Relaxed surfaces of Dy2CN3Cl (Cmmm)

Miller indices refer to the conventional cell with roughly a = 9.2 Å, b = 13.1 Å, c = 3.7 Å. A slab's termination, or an adsorbate's site, needn't be the most stable one. Unless it was free, the lattice is the bulk crystal's, which may come from another functional.

A (201) slab (8 C, 8 Cl, 16 Dy and 24 N atoms), relaxed in r2SCAN+rVV10:
56
Lattice="8.6992 0 0 -0.8997 8.6526 0 0 0 25.6739" pbc="T T F"
N 5.542 6.148 7.808
N 7.215 1.449 8.091
N 0.695 7.326 8.091
Dy 4.152 4.607 8.364
C 6.802 2.525 8.517
C 1.808 7.027 8.517
Cl 3.557 1.51 8.647
Cl 1.134 3.694 8.647
Dy 7.521 5.831 8.61
Dy 5.022 8.084 8.61
Dy 0.525 0.583 8.984
N 6.388 3.595 8.957
N 2.915 6.725 8.957
N 6.993 7.758 9.603
N 3.978 4.413 10.496
N 7.896 5.419 10.991
N 4.573 8.415 10.991
Dy 2.593 2.877 11.128
C 5.137 0.856 11.425
Cl 8.307 1.93 11.425
Dy 5.962 4.035 11.401
C 0.32 5.198 11.425
Dy 3.397 6.347 11.401
Cl 1.06 8.462 11.425
Dy 6.756 7.494 11.761
N 4.807 1.945 11.868
N 1.438 4.983 11.868
N 5.378 5.966 12.364
N 2.422 2.687 13.31
N 6.362 3.67 13.806
N 2.992 6.707 13.806
Dy 1.044 1.158 13.913
Cl 6.739 0.19 14.249
C 7.479 3.455 14.249
Cl -0.508 6.723 14.249
C 2.662 7.796 14.249
Dy 4.403 2.306 14.273
Dy 1.838 4.618 14.273
Dy 5.206 5.776 14.545
N 3.227 0.238 14.683
N -0.097 3.234 14.683
N 3.821 4.239 15.178
N 0.806 0.894 16.071
N 4.884 1.927 16.717
N 1.412 5.057 16.717
Dy 7.274 8.07 16.69
Cl 6.666 4.959 17.027
Cl 4.243 7.143 17.027
Dy 2.777 0.569 17.064
Dy 0.279 2.821 17.064
C 5.992 1.626 17.157
C 0.997 6.128 17.157
Dy 3.647 4.046 17.31
N 7.104 1.327 17.583
N 0.585 7.203 17.583
N 2.258 2.504 17.866

A (201) slab (12 C, 12 Cl, 24 Dy and 36 N atoms), relaxed in r2SCAN+rVV10 with the first 28 atoms held:
84
Lattice="8.6992 0 0 -0.8997 8.6526 0 0 0 31.372" pbc="T T F"
N 2.389 2.65 13.368
N 6.369 3.699 13.799
N 3.02 6.717 13.799
Dy 1.002 1.112 14.05
Cl 6.744 0.208 14.261
Dy 4.4 2.321 14.261
C 7.476 3.469 14.261
Dy 1.854 4.616 14.261
Cl -0.49 6.729 14.261
C 2.677 7.795 14.261
Dy 5.252 5.826 14.473
N 3.234 0.221 14.724
N -0.115 3.239 14.724
N 3.865 4.288 15.155
N 0.843 0.935 16.217
N 4.823 1.984 16.648
N 1.474 5.002 16.648
Dy 7.256 8.049 16.899
Dy 2.854 0.606 17.111
C 5.931 1.754 17.111
Dy 0.308 2.901 17.111
Cl 6.663 5.015 17.111
C 1.131 6.08 17.111
Cl 4.298 7.146 17.111
Dy 3.706 4.111 17.322
N 7.038 1.524 17.573
N 0.788 7.158 17.573
N 2.319 2.573 18.004
N 5.529 6.134 7.819
N 7.212 1.45 8.078
N 0.697 7.323 8.078
Dy 4.136 4.589 8.383
C 6.796 2.521 8.513
C 1.804 7.021 8.513
Cl 3.546 1.502 8.65
Cl 1.127 3.682 8.65
Dy 7.517 5.828 8.601
Dy 5.019 8.08 8.601
Dy 0.533 0.591 8.966
N 6.379 3.587 8.961
N 2.908 6.716 8.961
N 6.998 7.764 9.58
N 3.959 4.391 10.517
N 7.906 5.422 10.977
N 4.575 8.424 10.977
Dy 2.57 2.851 11.179
C 5.133 0.859 11.421
Cl 8.303 1.921 11.429
Dy 5.962 4.032 11.389
C 0.323 5.194 11.421
Dy 3.393 6.347 11.389
Cl 1.052 8.457 11.429
Dy 6.78 7.521 11.731
N 4.796 1.942 11.875
N 1.436 4.971 11.875
N 5.395 5.985 12.32
N 7.113 7.89 19.052
N 3.272 0.252 19.497
N -0.088 3.28 19.497
Dy 5.728 6.354 19.641
Cl 5.104 3.302 19.943
Cl 2.756 5.418 19.943
C 4.385 0.029 19.951
Dy 7.445 1.191 19.983
C -0.425 4.364 19.951
Dy 0.415 7.528 19.983
Dy 2.138 2.372 20.193
N 7.932 5.451 20.395
N 4.601 8.454 20.395
N 0.749 0.831 20.855
N 5.509 6.112 21.792
N 7.028 1.636 22.411
Dy 4.175 4.632 22.406
N 0.9 7.159 22.411
Cl 3.581 1.54 22.722
Cl 1.162 3.721 22.722
Dy 7.489 5.796 22.771
Dy 4.99 8.048 22.771
C 6.611 2.702 22.859
C 2.004 6.855 22.859
Dy 0.572 0.634 22.989
N 6.195 3.773 23.294
N 3.112 6.552 23.294
N 6.979 7.742 23.553

A (311) slab (10 C, 10 Cl, 20 Dy and 30 N atoms), relaxed in r2SCAN+rVV10 with the first 26 atoms held:
70
Lattice="8.6992 0 0 -0.6461 10.7518 0 0 0 27.4679" pbc="T T F"
Dy 7.697 0.751 11.87
Cl 1.309 10.575 11.905
N 6.311 2.415 12.12
C 4.476 9.548 12.188
N 3.288 5.929 12.256
Dy 1.902 7.593 12.505
Cl 7.644 8.52 12.47
N 7.268 5.032 12.949
N 4.133 8.631 12.92
Dy 5.3 6.482 13.03
C -0.323 5.376 13.334
Dy 2.754 4.269 13.638
N 3.92 2.121 13.748
N 0.785 5.72 13.719
Cl 0.409 2.232 14.198
Dy 6.151 3.159 14.163
N 4.765 4.823 14.412
C 3.577 1.204 14.48
N 1.743 8.337 14.548
Cl 6.744 0.177 14.763
Dy 0.356 10.001 14.798
N 3.234 0.287 15.212
N 5.723 7.44 15.241
Dy 3.754 8.891 15.323
C 6.83 7.784 15.627
Dy 1.208 6.678 15.931
Cl 2.022 3.175 7.536
N 6.471 1.228 7.935
Dy 4.697 2.45 8.023
N 1.009 10.472 8.373
Dy 8.56 1.39 8.478
C 2.719 0.181 8.747
N 3.792 0.654 9.134
N 6.535 8.028 9.075
Dy 5.308 10.137 9.12
Cl 2.987 8.079 9.593
C 6.105 7.122 9.787
Dy -0.117 8.954 9.797
N 4.842 3.522 9.856
N 7.312 10.615 9.895
Dy 3.392 5.275 10.25
Cl 0.468 6.088 10.208
N 0.065 2.648 10.459
N 5.677 6.231 10.511
Dy 6.837 4.052 10.804
C 1.181 2.979 10.887
N 2.271 3.298 11.313
Dy 4.304 1.829 11.395
N 4.845 10.465 11.447
N 7.935 8.183 15.946
N 2.374 4.48 16.052
Cl 7.601 4.476 16.227
Dy 4.637 5.586 16.53
N 3.232 7.236 16.652
N 0.817 0.054 16.751
C 1.942 3.602 16.808
Cl 5.158 2.554 16.927
Dy 8.18 1.646 17.037
N 1.523 2.714 17.533
N 4.273 9.995 17.476
Dy 2.812 0.601 17.633
C 5.368 10.37 17.891
N 0.519 6.916 18.146
Dy -0.312 9.116 18.223
N 6.464 10.745 18.292
Cl 5.813 7.105 18.667
Dy 3.16 8.096 18.709
C 1.348 6.414 18.945
N 1.666 9.693 18.863
N 2.287 6.09 19.637

A (041) slab (10 C, 10 Cl, 20 Dy and 30 N atoms), relaxed in r2SCAN+rVV10 with the first 20 atoms held:
70
Lattice="9.0504 0 0 -4.5252 9.7745 0 0 0 27.4608" pbc="T T F"
N -2.998 6.993 12.039
N 2.998 6.993 12.039
N 3.106 4.127 12.518
N 5.944 4.127 12.518
N 2.998 1.261 12.998
N 6.053 1.261 12.998
C 2.263 0.616 13.73
C 6.788 0.616 13.73
Cl 0 3.075 13.713
Dy -1.926 5.503 13.73
Dy 1.926 5.503 13.73
Cl 0 7.931 13.748
Dy 4.525 8.012 13.657
Dy 4.525 2.994 13.804
N -2.998 9.745 14.463
N 2.998 9.745 14.463
N -3.106 6.879 14.942
N 3.106 6.879 14.942
N 2.998 4.013 15.422
N 6.053 4.013 15.422
Cl 0 1.121 7.771
N -1.796 5.91 8.326
N 1.796 5.91 8.327
N 0 9.292 8.263
Dy 4.526 2.327 8.822
Dy -2.258 9.559 8.845
Dy 2.259 9.558 8.845
C 2.405 5.048 8.906
C 6.646 5.048 8.906
Dy 0 7.132 8.91
Cl 4.525 7.768 9.106
N 3.03 4.16 9.53
N 6.021 4.16 9.53
N 3.062 1.362 10.069
N 5.99 1.361 10.069
N -1.479 8.187 10.556
N 1.478 8.186 10.556
Cl 0 5.035 11.192
Dy 4.525 5.233 11.162
Dy 4.526 0.187 11.342
Cl 0 0.708 11.305
Dy 1.934 2.79 11.288
Dy 7.117 2.79 11.288
C -2.251 7.591 11.296
C 2.251 7.591 11.296
Dy 0 1.045 16.119
Cl 4.525 0.523 16.156
C 2.251 3.415 16.165
C 6.799 3.415 16.164
Dy -1.934 8.216 16.173
Dy 1.933 8.216 16.173
Dy 4.525 5.773 16.298
Cl 0 5.971 16.269
N 1.479 2.819 16.905
N 7.572 2.82 16.905
N -3.062 9.644 17.391
N 3.061 9.645 17.392
N -3.03 6.846 17.931
N 3.029 6.846 17.931
Cl 4.525 3.239 18.355
Dy 2.258 1.447 18.615
Dy 6.792 1.448 18.615
Dy 0 3.874 18.551
C -2.405 5.958 18.554
C 2.405 5.958 18.555
Dy 4.525 8.679 18.639
N -1.796 5.096 19.134
N 1.796 5.096 19.135
N 0 1.714 19.198
Cl 4.525 0.11 19.69

A (130) slab (6 C, 6 Cl, 12 Dy and 18 N atoms), relaxed in r2SCAN+rVV10 with the first 16 atoms held:
42
Lattice="3.6671 0 0 0 15.035 0 0 0 27.699" pbc="T T F"
N 1.834 9.668 11.662
N 0 3.187 12.25
Dy 0 8.602 12.169
N 0 13.297 12.431
Dy 1.834 11.686 12.6
C 0 14.38 12.997
Dy 1.834 2.04 13.394
N 0 0.429 13.563
N 0 10.539 13.744
Dy 0 5.124 13.825
N 1.834 4.058 14.332
Cl 1.834 7.547 14.434
C 0 10.294 14.942
Cl 1.834 13.042 15.449
N 1.834 1.496 15.552
Dy 0 0.43 16.059
Cl 3.662 14.441 7.548
N 1.814 3.1 7.68
Dy 3.647 2.05 8.177
N 3.648 6.426 8.381
Dy 1.815 4.88 8.794
C 3.656 7.536 8.867
N 3.665 8.669 9.38
Dy 1.831 10.159 9.597
N 3.648 3.786 9.88
Dy 3.666 13.496 10.051
N 1.833 12.234 10.227
Cl 1.832 0.725 10.384
C 3.658 3.479 11.077
Cl 1.813 6.301 11.458
N 3.662 9.993 16.11
N 3.666 5.232 16.279
Dy 1.871 3.483 16.568
C 3.665 6.278 16.917
Dy 1.827 8.795 17.289
N 3.599 2.287 17.546
N 3.663 7.354 17.507
Dy 3.661 11.682 17.897
N 1.816 10.609 18.333
Cl 0.354 14.214 18.431
C 0.468 2.98 18.47
N 1.17 3.763 19.041

A (010) slab (4 C, 4 Cl, 8 Dy and 12 N atoms), relaxed in r2SCAN+rVV10:
28
Lattice="3.6671 0 0 0 9.0504 0 0 0 28.2631" pbc="T T F"
N 1.834 5.666 7.872
Dy 0 6.836 8.069
Cl 1.834 8.695 9.224
Dy 1.834 4.367 9.54
N 0 2.872 9.772
N 0 5.813 10.175
C 0 2.129 10.74
C 0 6.628 11.091
N 0 1.416 11.743
N 0 7.421 12.008
Dy 1.834 8.986 12.398
Cl 1.834 4.456 12.554
Dy 0 2.574 13.966
N 1.834 1.407 14.051
N 1.834 7.644 14.213
Dy 0 6.476 14.297
Cl 1.834 4.595 15.709
Dy 1.834 0.064 15.865
N 0 1.629 16.255
N 0 7.635 16.52
C 0 2.422 17.172
C 0 6.922 17.523
N 0 3.238 18.088
N 0 6.178 18.491
Dy 1.834 4.684 18.723
Cl 1.834 0.355 19.039
Dy 0 2.215 20.194
N 1.834 3.384 20.391

A (241) slab (10 C, 10 Cl, 20 Dy and 30 N atoms), relaxed in r2SCAN+rVV10 with the first 26 atoms held:
70
Lattice="8.6992 0 0 -1.6163 11.5364 0 0 0 26.1545" pbc="T T F"
Dy 4.535 10.359 11.099
N 0.115 2.368 11.239
N 6.311 0.937 11.61
Dy -0.308 4.673 11.944
N 0.072 7.09 11.933
Cl 3.582 7.549 11.993
Cl -1.207 10.428 12.024
Dy 4.299 1.768 12.074
N 2.303 10.887 12.084
N 6.38 5.504 12.407
N 3.876 4.073 12.778
Dy 6.539 7.618 12.919
C 2.769 4.494 13.077
C 1.96 10.262 13.077
Dy 7.697 1.371 13.236
N 1.661 4.916 13.376
N 7.856 3.484 13.747
Dy 1.238 7.22 14.081
N 1.617 9.638 14.07
Cl 5.128 10.097 14.13
Cl 1.955 1.44 14.161
N 5.466 1.899 14.221
Dy 5.845 4.316 14.211
N -0.773 8.052 14.544
N 5.422 6.621 14.915
Dy -0.614 10.165 15.055
Dy 3.678 10.952 7.692
Cl 4.286 5.888 7.876
N 3.776 0.664 8.293
N 0.484 3.289 8.398
N -0.821 10.866 8.602
C 6.736 11.179 8.708
Dy 3.056 2.63 8.859
N 5.522 11.513 8.851
C -0.35 3.942 8.984
N 3.191 9.732 9.334
Dy 2.948 7.627 9.43
N 7.439 4.437 9.711
Dy 6.784 2.077 9.818
Dy 1.145 10.764 9.796
N 0.831 8.314 9.957
Cl 5.935 8.034 10.072
N 4.794 2.974 10.168
Cl 2.198 5.1 10.234
Dy 5.183 5.068 10.628
N 2.304 1.434 10.705
C 0.429 7.703 10.935
C 1.195 1.893 10.982
C 5.108 1.285 15.219
C 4.343 7.095 15.173
N 3.234 7.554 15.449
Dy 0.354 3.921 15.526
Cl 3.339 3.889 15.92
N 0.743 6.015 15.986
Cl 8.302 0.954 16.082
N 4.706 0.674 16.198
Dy 7.452 6.911 16.336
N 6.798 4.551 16.444
Dy 2.776 9.761 16.358
Dy 2.589 1.362 16.725
N 0.729 10.793 16.82
C 5.887 5.046 17.171
Dy 2.481 6.359 17.296
N 7.098 9.012 17.304
C 5.884 9.346 17.446
N 4.742 9.659 17.552
N 5.054 5.699 17.757
N 1.761 8.324 17.862
Cl 1.251 3.101 18.279
Dy 0.242 9.572 18.463

A (120) slab (8 C, 8 Cl, 16 Dy and 24 N atoms), relaxed in r2SCAN+rVV10 with the first 21 atoms held:
56
Lattice="3.6671 0 0 0 22.2407 0 0 0 27.5698" pbc="T T F"
N 0 3.688 12.012
N 0 11.187 12.197
N 1.834 17.403 12.929
N 0 21.111 13.051
Dy 0 5.87 13.224
Dy 1.834 2.759 13.339
C 0 0.036 13.419
Cl 1.834 8.362 13.4
C 0 11.156 13.419
Cl 1.834 13.95 13.438
Dy 1.834 19.554 13.499
Dy 0 16.443 13.614
N 0 1.202 13.787
N 1.834 4.909 13.909
N 0 11.125 14.641
N 0 18.624 14.826
N 1.834 2.6 15.558
N 0 6.307 15.681
Dy 0 13.307 15.853
Dy 1.834 10.196 15.968
Cl 1.834 15.8 16.029
N 1.834 2.762 7.541
N 0 6.197 7.706
C 0 7.371 8.007
Cl 1.834 15.603 8.133
Dy 0 1.785 8.209
Dy 1.834 10.098 8.209
Dy 0 13.458 8.17
Cl 1.834 21.61 8.21
Dy 1.834 4.704 8.331
N 0 8.574 8.327
N 1.834 12.274 8.575
N 0 3.803 9.571
N 1.834 9.959 10.33
N 0 13.685 10.502
Cl 1.834 6.605 10.737
Dy 0 20.932 10.671
Cl 1.834 1.037 10.844
C 0 3.742 10.806
C 0 14.877 10.786
Dy 1.834 17.503 10.818
Dy 1.834 12.098 10.957
N 0 16.065 11.05
N 1.834 19.676 10.987
Dy 0 8.976 11.075
Cl 1.834 21.501 15.797
C 0 7.49 16.023
C 0 18.676 16.111
Dy 0 1.394 16.234
Dy 1.834 4.693 16.253
N 0 8.688 16.333
N 1.834 12.267 16.486
N 0 18.707 17.297
N 0 4.326 17.645
C 0 3.163 18.127
N 0 1.997 18.435

A (150) slab (10 C, 10 Cl, 20 Dy and 30 N atoms), relaxed in r2SCAN+rVV10 with the first 38 atoms held:
70
Lattice="3.6671 0 0 0 23.5307 0 0 0 30.4379" pbc="T T F"
Dy 1.834 19.65 12.091
Dy 0 12.976 12.215
N 0 21.267 12.191
N 1.834 11.841 12.539
Cl 1.834 5.689 12.641
N 0 2.624 12.827
C 0 22.242 12.928
N 0 18.33 13.03
Cl 1.834 15.265 13.216
N 1.834 9.112 13.318
Dy 0 7.978 13.642
N 0 23.217 13.666
Dy 1.834 1.304 13.766
C 0 17.891 14.171
Dy 1.834 10.947 14.576
Dy 0 4.273 14.7
N 0 12.565 14.677
N 1.834 3.139 15.024
Cl 1.834 20.517 15.126
N 0 17.452 15.312
C 0 13.54 15.414
N 0 9.627 15.515
Cl 1.834 6.563 15.702
N 1.834 0.41 15.803
Dy 0 22.806 16.127
N 0 14.515 16.151
Dy 1.834 16.132 16.251
C 0 9.188 16.656
Dy 1.834 2.245 17.062
N 0 3.862 17.162
Dy 0 19.101 17.185
N 1.834 17.967 17.509
Cl 1.834 11.814 17.611
N 0 8.75 17.797
C 0 4.837 17.899
N 0 0.925 18.001
Cl 1.834 21.391 18.187
N 1.834 15.238 18.289
Cl 0 23.178 7.57
N 1.833 3.203 8.337
Dy 0 2.06 8.667
Dy 1.833 4.826 9.634
N 0 6.409 9.554
Dy 0 21.642 9.798
Cl 0 14.325 9.981
N 1.834 20.558 10.054
C 0 7.368 10.301
N 0 3.614 10.601
Cl 1.834 0.535 10.671
N 1.834 17.841 10.804
N 0 8.347 11.064
Dy 0 16.806 11.181
Dy 1.834 9.947 11.383
C 0 3.111 11.711
N 3.665 5.819 18.62
Dy 1.828 7.436 18.656
Dy 0.02 14.153 18.787
C 0.007 0.498 19.149
Dy 1.855 16.99 19.601
N 3.638 18.862 19.664
Dy 3.664 10.159 19.756
N 1.813 8.986 20.037
N 0.014 0.003 20.277
N 3.609 15.781 20.47
C 3.664 19.757 20.459
Cl 0.694 12.46 20.829
Dy 1.846 22.052 20.75
N 0.016 20.795 21.175
C 0.406 16.458 21.454
N 1.029 17.25 22.094
